Relaxed point defects in Hf2V2C3 (R-3m)

Each is one defect in a periodic cell, named by the atoms that it adds and removes. Nearby atoms may have rearranged, and its site needn't be the most stable one. Unless it was free, the lattice is the bulk crystal's, which may come from another functional.

One C vacancy (C26Hf18V18), relaxed in r2SCAN:
62
Lattice="-1.5657 -0.904 -9.8236 -7.8285 0.904 9.8236 10.9599 6.3277 -19.6471" pbc="T T T"
C 7.83 4.52 -26.665
V 9.394 5.424 -25.678
V 6.259 3.613 -23.433
C 4.685 4.525 -22.425
C 7.838 4.525 -22.425
Hf 4.698 2.713 -20.985
Hf 3.159 5.406 -21.043
Hf 6.262 5.42 -20.985
Hf 9.364 5.407 -21.043
C 6.263 3.616 -19.65
Hf 4.69 4.524 -18.324
Hf 7.838 4.525 -18.323
C 4.699 2.713 -16.845
C 3.134 5.423 -16.841
C 6.263 5.424 -16.843
V 6.265 3.617 -15.855
V 3.148 3.611 -15.841
V 4.714 6.319 -15.843
V 7.82 6.323 -15.839
V 0.008 1.812 -13.631
V 3.129 1.806 -13.616
V 1.564 4.501 -13.627
V 4.693 4.503 -13.63
C -1.567 2.699 -12.601
C 1.565 2.712 -12.627
C 4.695 2.711 -12.626
C 3.131 5.421 -12.629
Hf -1.567 0.937 -11.219
Hf -0.004 3.617 -11.161
Hf 1.557 0.899 -11.148
Hf 3.131 3.624 -11.146
C -0.013 1.786 -9.824
C 3.131 1.808 -9.821
C 1.579 4.542 -9.823
C 4.684 4.542 -9.824
Hf -1.565 2.704 -8.501
Hf 1.569 2.711 -8.486
Hf 4.696 2.711 -8.486
Hf 0.03 0.017 -8.428
Hf 3.133 5.391 -8.428
C -1.565 0.906 -7.018
C 1.556 0.898 -7.046
C 0.001 3.616 -7.02
C 3.133 3.629 -7.046
V -3.127 1.824 -6.017
V 0.001 1.827 -6.02
V 3.135 1.81 -6.038
V 1.557 4.515 -6.016
V -6.255 0.005 -3.808
V -3.149 0.008 -3.804
V 0 0 -3.792
V -1.582 2.716 -3.806
C -4.698 0.904 -2.804
C -1.568 0.904 -2.806
C 1.564 0.903 -2.806
Hf -3.125 1.804 -1.323
C -6.288 0 -0.001
C -3.106 0 0.001
C -1.553 2.69 0
Hf -4.696 0.907 1.337
Hf -1.594 0.921 1.396
C -3.119 1.803 2.778
